Relaxed surfaces of SnPCl3O3 (P-1)

Miller indices refer to the conventional cell with roughly a = 7.9 Å, b = 6.5 Å, c = 7.2 Å, alpha = 81.2°, beta = 95.1°, gamma = 114.5°. A slab's termination, or an adsorbate's site, needn't be the most stable one. Unless it was free, the lattice is the bulk crystal's, which may come from another functional.

A (001) slab (12 Cl, 12 O, 4 P and 4 Sn atoms), relaxed in r2SCAN:
32
Lattice="6.5378 0 0 3.2576 7.1465 0 0 0 27.1702" pbc="T T F"
Cl 7.527 5.857 7.134
Cl 4.255 4.302 7.614
Cl 0.985 0.628 8.273
O 7.518 3.674 8.915
P 7.522 5.196 9.017
Sn 4.255 5.587 9.558
O 6.293 5.759 9.714
O 8.753 5.751 9.719
O 3.022 1.988 10.092
O 5.483 1.977 10.099
Sn 0.983 2.145 10.263
P 4.253 2.539 10.797
O 4.258 4.061 10.906
Cl 4.256 7.101 11.552
Cl 7.52 3.421 12.212
Cl 4.244 1.874 12.678
Cl 8.513 6.144 14.492
Cl 5.237 4.597 14.959
Cl 1.963 0.917 15.618
O 1.961 3.958 16.264
P 8.504 5.479 16.374
Sn 5.235 5.873 16.907
O 3.197 6.031 17.078
O 7.274 6.042 17.071
O 4.004 2.268 17.451
O 6.464 2.259 17.456
Sn 1.964 2.431 17.612
P 5.234 2.823 18.153
O 5.238 4.345 18.256
Cl 1.977 0.244 18.897
Cl 1.964 3.716 19.556
Cl 5.23 2.162 20.037

A (10-1) slab (18 Cl, 18 O, 6 P and 6 Sn atoms), relaxed in r2SCAN:
48
Lattice="6.5378 0 0 2.2705 10.0548 0 0 0 31.707" pbc="T T F"
Cl 2.301 9.907 7.601
Cl 3.29 4.338 9.444
O 4.494 1.04 9.459
O 2.041 1.098 9.497
Sn 6.537 0.934 9.622
O 6.513 2.944 9.825
Cl 6.574 5.725 10.226
P 3.276 0.871 10.342
P 6.548 3.897 11.019
Cl 5.517 9.044 11.018
O 3.315 1.754 11.593
Cl 6.529 0.021 11.745
Sn 3.285 3.786 11.706
O 1.241 3.727 11.896
O 5.328 3.781 11.921
Cl 3.253 6.228 12.392
Cl 3.276 3.414 14.185
O 7.752 5.848 14.629
O 5.292 5.871 14.635
Cl 6.519 9.271 14.568
Sn 3.253 5.856 14.866
O 3.238 7.887 15.021
Cl 0.99 0.628 15.347
P 6.523 5.746 15.521
P 3.25 8.872 16.186
Cl 6.512 3.936 16.36
O 6.535 6.731 16.686
Sn 6.52 8.762 16.841
Cl 3.253 5.347 17.139
O 4.481 8.748 17.072
O 2.021 8.771 17.078
Cl 4.227 1.15 17.522
Cl 6.52 8.39 19.315
O 2.174 0.783 19.786
O 6.262 0.837 19.811
Sn 4.217 0.778 20.001
Cl 7.511 4.543 19.962
O 4.187 2.81 20.114
P 0.955 0.666 20.688
Cl 4.256 5.574 20.689
P 4.227 3.692 21.365
Cl 3.199 8.893 21.481
O 0.989 1.62 21.882
Sn 0.965 3.63 22.085
O 3.008 3.524 22.248
O 5.461 3.466 22.21
Cl 4.212 0.225 22.263
Cl 7.472 4.711 24.106

A (101) slab (18 Cl, 18 O, 6 P and 6 Sn atoms), relaxed in r2SCAN:
48
Lattice="6.5378 0 0 -2.2931 10.4598 0 0 0 31.0688" pbc="T T F"
Cl 4.279 2.59 7.198
Cl 0.999 1.908 8.219
Cl 0.958 6.114 8.257
P 4.252 3.266 9.079
Sn 0.992 4.011 9.177
O 3.036 4.155 9.243
O 5.485 4.114 9.304
O 4.211 2.019 9.964
O 1.018 3.782 11.178
Cl 1.965 9.874 11.636
O -0.249 1.703 11.931
O 2.201 1.676 11.988
Sn 4.244 1.885 11.997
P 0.982 2.574 12.115
Cl -1.28 7.711 12.151
Cl 4.24 4.147 12.56
Cl 1.983 6.923 13.584
Cl 0.952 3.35 13.949
P -1.288 8.544 13.963
Sn 1.982 9.197 14.085
O -0.058 9.431 14.089
O 4.02 9.437 14.07
Cl 4.279 1.213 14.446
O -1.299 7.38 14.951
O 1.989 9.052 16.118
Cl 5.243 4.76 16.623
O 0.748 7.001 16.98
O 3.208 6.996 16.999
Sn -1.291 7.235 16.984
Cl 2.032 2.623 17.12
P 1.979 7.888 17.105
Cl -1.292 9.509 17.485
Cl 5.282 1.826 18.509
Cl 1.971 8.722 18.917
P 2.002 3.399 18.954
Sn 5.277 4.088 19.072
O 0.782 4.297 19.08
O 3.233 4.27 19.138
Cl -1.275 6.558 19.433
O 1.965 2.191 19.891
O 5.311 3.955 21.104
O -0.052 1.818 21.826
O 4.036 1.859 21.765
Sn 1.992 1.962 21.892
P 5.27 2.707 21.99
Cl -0.267 10.319 22.812
Cl 1.985 4.065 22.85
Cl 5.243 3.383 23.871

A (100) slab (12 Cl, 12 O, 4 P and 4 Sn atoms), relaxed in r2SCAN:
32
Lattice="6.5378 0 0 0.9871 7.3608 0 0 0 27.7579" pbc="T T F"
Cl 6.528 0.381 6.389
Cl 4.276 4.557 8.151
Sn 0.997 6.952 8.542
O 3.04 7.115 8.508
O 5.491 7.123 8.548
P 4.261 6.364 8.999
Cl 1.001 4.802 9.389
O 6.562 0.864 10.111
O 4.238 6.112 10.511
Cl 3.267 2.108 10.826
P 6.541 0.684 11.628
Sn 3.269 0.109 12.025
O 6.3 7.304 12.134
O 2.212 7.318 12.168
Cl 6.524 2.534 12.372
Cl 4.258 5.456 13.515
Cl 3.29 1.34 14.243
Cl 1.024 4.263 15.386
O 6.322 6.84 15.59
O 2.234 6.853 15.624
Sn 4.279 6.687 15.733
P 1.006 6.113 16.129
Cl 4.281 4.689 16.932
O 3.309 0.684 17.247
O 0.986 5.932 17.647
Cl 6.546 1.995 18.369
P 3.287 0.432 18.759
O 3.044 7.034 19.21
O 5.494 7.042 19.25
Sn 1 7.205 19.216
Cl 3.271 2.239 19.607
Cl 1.019 6.415 21.369
